CoNi4Au3 (Cmmm)

CoNi4Au3 was built from Ni5Ag3 (Cmmm; itself a constructed crystal) by replacing 20% of the Ni by Co in an ordered pattern, then replacing Ag by Au.

r2SCAN: meta-GGA DFT (our DFT code), gave the structure
PBEsol: plane-wave DFT (VASP), relaxed for itself
PET-OMat-S: machine-learned potential, relaxed for itself
LDA: plane-wave DFT (our DFT code), relaxed for itself

Computing times, on virtual CPUs of a shared AMD EPYC server
Method | k-points | One run
r2SCAN (our DFT code) | 7×7×10 | 3.6 min on 1 CPU
r2SCAN (VASP) | 7×7×10 | not given
PBEsol (VASP) | 7×7×10 | not given
LDA (our DFT code) | 7×7×10 | 54 s on 1 CPU
r2SCAN+rVV10 (our DFT code) | 7×7×10 | 1.8 min on 2 CPUs
TASK (VASP) | 7×7×10 | not given
HSE06 (our DFT code) | 6×6×8 | 3.4 min on 12 CPUs
HISS (our DFT code) | 6×6×8 | 5 min on 16 CPUs
PET-OMat-S | n/a | under 1 s on 1 CPU
PBEsol+DMFT (w2dynamics) | 10×6×6 | not given
One run is the wall time to compute the 8-atom cell from scratch, at fixed geometry with those k-points, plus any analysis of its bands, orbitals and charges, which differs between methods. DMFT's k-points and times are for primitive cells, which can have fewer atoms, and one run covers its bands and all the iterations of its loop.

r2SCAN tends to overstate a metal's moments. The density of states is a broadened average over interpolated bands, and can be 20% or more from the value at the Fermi level itself. The spins were started parallel, and another order may lie lower.

The crystal is orthorhombic (Cmmm). Its primitive cell in POSCAR format:
CoNi4Au3
1.0
3.5492 -3.8963 0
3.5492 3.8963 0
0 0 3.8441
Co Ni Au
1 4 3
Direct
0 0 0
0 0.5 0
0.5 0 0
0.2431 0.2431 0.5
0.7569 0.7569 0.5
0.5 0.5 0
0.7584 0.2416 0.5
0.2416 0.7584 0.5

Formation energy (eV/atom): r2SCAN gives 0.126, PBEsol gives 0.117, PET-OMat-S gives 0.118, LDA gives 0.133
Spin moment per atom (μB): r2SCAN gives 0.57, PBEsol gives 0.49, LDA gives 0.47
Volume per atom (Å³): r2SCAN gives 13.29, PBEsol gives 12.94, PET-OMat-S gives 13.49, LDA gives 12.56
Bulk modulus (GPa): PET-OMat-S gives 170
Density of states at E_F (states/eV per atom): r2SCAN gives 1.10, PBEsol gives 1.42, LDA gives 1.42

It has no band gap in r2SCAN, and the states at the Fermi level are mainly Ni d. Dynamical mean-field theory (PBEsol+DMFT in w2dynamics; U = 7.3 eV and J = 0.88 eV on Co d; U = 8.5 eV and J = 0.93 eV on Ni d) describes the paramagnet at 600 K. Such results depend on U and J. The paramagnet is a metal whose carriers scatter off the localised d electrons of Co, so no mass enhancement is given. It has unscreened d moments of up to 1.7 μB.

At 0 K, PET-OMat-S finds no imaginary vibration in a supercell of 64 atoms. In r2SCAN it is unstable against its elements.